Relaxed structures from a DFT study of these cases:
- Nb in place of one W atom in the top plane of the W(110) surface
- Nb in place of one W atom 2.2 Å below the W(110) surface
- Nb in place of one W atom 4.4 Å below the W(110) surface

They can include metastable forms, forms that only their symmetry keeps from distorting, and reference structures, such as a clean host or a free molecule. Many lattices were held, and may come from another functional. Learned potentials proposed many of the starting structures, and made any amorphous part.

A slab (1 Nb and 47 W atoms), relaxed in rev-vdW-DF2 with the first 16 atoms held:
48
Lattice="7.7703 0 0 -2.5901 7.3259 0 0 0 24.7" pbc="T T F"
W 0 0 5.5
W 2.59 0.916 5.5
W 5.18 1.831 5.5
W 0 2.747 5.5
W 2.59 3.663 5.5
W 5.18 4.579 5.5
W 0 5.494 5.5
W 2.59 6.41 5.5
W 3.885 0 7.743
W 6.475 0.916 7.743
W 1.295 1.831 7.743
W 3.885 2.747 7.743
W -1.295 3.663 7.743
W 1.295 4.579 7.743
W 3.885 5.494 7.743
W -1.295 6.41 7.743
W 0 -0.001 9.989
W 2.59 0.916 9.989
W 5.18 1.831 9.987
W 0 2.747 9.992
W 2.59 3.663 9.987
W 5.18 4.578 9.989
W -0.001 5.495 9.989
W 2.59 6.41 9.992
W 3.885 0.001 12.226
W 6.478 0.914 12.23
W 1.296 1.832 12.226
W 3.885 2.747 12.229
W 6.474 3.662 12.226
W 1.292 4.58 12.23
W 3.885 5.493 12.226
W -1.295 6.41 12.228
W 7.769 0.001 14.48
W 2.583 0.905 14.487
W 5.177 1.834 14.47
W 0 2.747 14.475
W 2.594 3.66 14.47
W 5.187 4.588 14.487
W 0.002 5.493 14.48
W 2.59 6.41 14.475
W 3.911 0.003 16.635
W 6.474 0.916 16.639
W 1.29 1.856 16.635
W 3.885 2.747 16.646
W 6.48 3.638 16.635
W 1.296 4.577 16.639
W 3.86 5.49 16.635
Nb -1.295 6.41 16.793

A slab (1 Nb and 47 W atoms), relaxed in rev-vdW-DF2 with the first 16 atoms held:
48
Lattice="7.7703 0 0 -2.5901 7.3259 0 0 0 24.7" pbc="T T F"
W 0 0 5.5
W 2.59 0.916 5.5
W 5.18 1.831 5.5
W 0 2.747 5.5
W 2.59 3.663 5.5
W 5.18 4.579 5.5
W 0 5.494 5.5
W 2.59 6.41 5.5
W 3.885 0 7.743
W 6.475 0.916 7.743
W 1.295 1.831 7.743
W 3.885 2.747 7.743
W -1.295 3.663 7.743
W 1.295 4.579 7.743
W 3.885 5.494 7.743
W -1.295 6.41 7.743
W 0 0.001 9.989
W 2.59 0.916 9.986
W 5.18 1.83 9.989
W -0.001 2.748 9.992
W 2.589 3.662 9.989
W 5.18 4.579 9.989
W 0.001 5.495 9.989
W 2.591 6.41 9.992
W 3.883 0.001 12.227
W 6.475 0.915 12.23
W 1.296 1.83 12.227
W 3.882 2.742 12.225
W -1.29 3.659 12.222
W 1.295 4.578 12.23
W 3.88 5.497 12.222
W -1.292 6.414 12.225
W 0.003 0.011 14.485
W 2.59 0.915 14.486
W 5.177 1.819 14.485
W 0.007 2.741 14.489
W 2.58 3.656 14.485
Nb 5.18 4.578 14.481
W 0.01 5.5 14.485
W 2.583 6.415 14.489
W 3.884 0 16.661
W 6.476 0.914 16.654
W 1.297 1.829 16.661
W 3.884 2.743 16.657
W -1.281 3.652 16.667
W 1.295 4.578 16.654
W 3.871 5.503 16.667
W -1.293 6.411 16.657

A slab (1 Nb and 47 W atoms), relaxed in rev-vdW-DF2 with the first 16 atoms held:
48
Lattice="7.7703 0 0 -2.5901 7.3259 0 0 0 24.7" pbc="T T F"
W 0 0 5.5
W 2.59 0.916 5.5
W 5.18 1.831 5.5
W 0 2.747 5.5
W 2.59 3.663 5.5
W 5.18 4.579 5.5
W 0 5.494 5.5
W 2.59 6.41 5.5
W 3.885 0 7.743
W 6.475 0.916 7.743
W 1.295 1.831 7.743
W 3.885 2.747 7.743
W -1.295 3.663 7.743
W 1.295 4.579 7.743
W 3.885 5.494 7.743
W -1.295 6.41 7.743
W 7.764 0.005 9.982
W 2.592 0.918 9.99
W 5.178 1.833 9.988
W 0 2.747 9.991
W 2.592 3.662 9.988
W 5.179 4.577 9.99
W 0.007 5.49 9.982
W 2.59 6.41 9.991
W 3.896 0.006 12.233
W 6.468 0.92 12.233
W 1.297 1.843 12.233
W 3.885 2.747 12.234
W 6.473 3.651 12.233
W 1.302 4.574 12.233
W 3.875 5.488 12.233
Nb -1.295 6.41 12.235
W 7.765 0.004 14.498
W 2.593 0.92 14.492
W 5.179 1.833 14.492
W 0 2.747 14.49
W 2.592 3.662 14.492
W 5.177 4.574 14.492
W 0.006 5.49 14.498
W 2.59 6.41 14.49
W 3.886 0.001 16.659
W 6.48 0.913 16.652
W 1.296 1.832 16.659
W 3.886 2.747 16.66
W -1.295 3.662 16.659
W 1.292 4.581 16.652
W 3.885 5.493 16.659
W -1.294 6.41 16.657
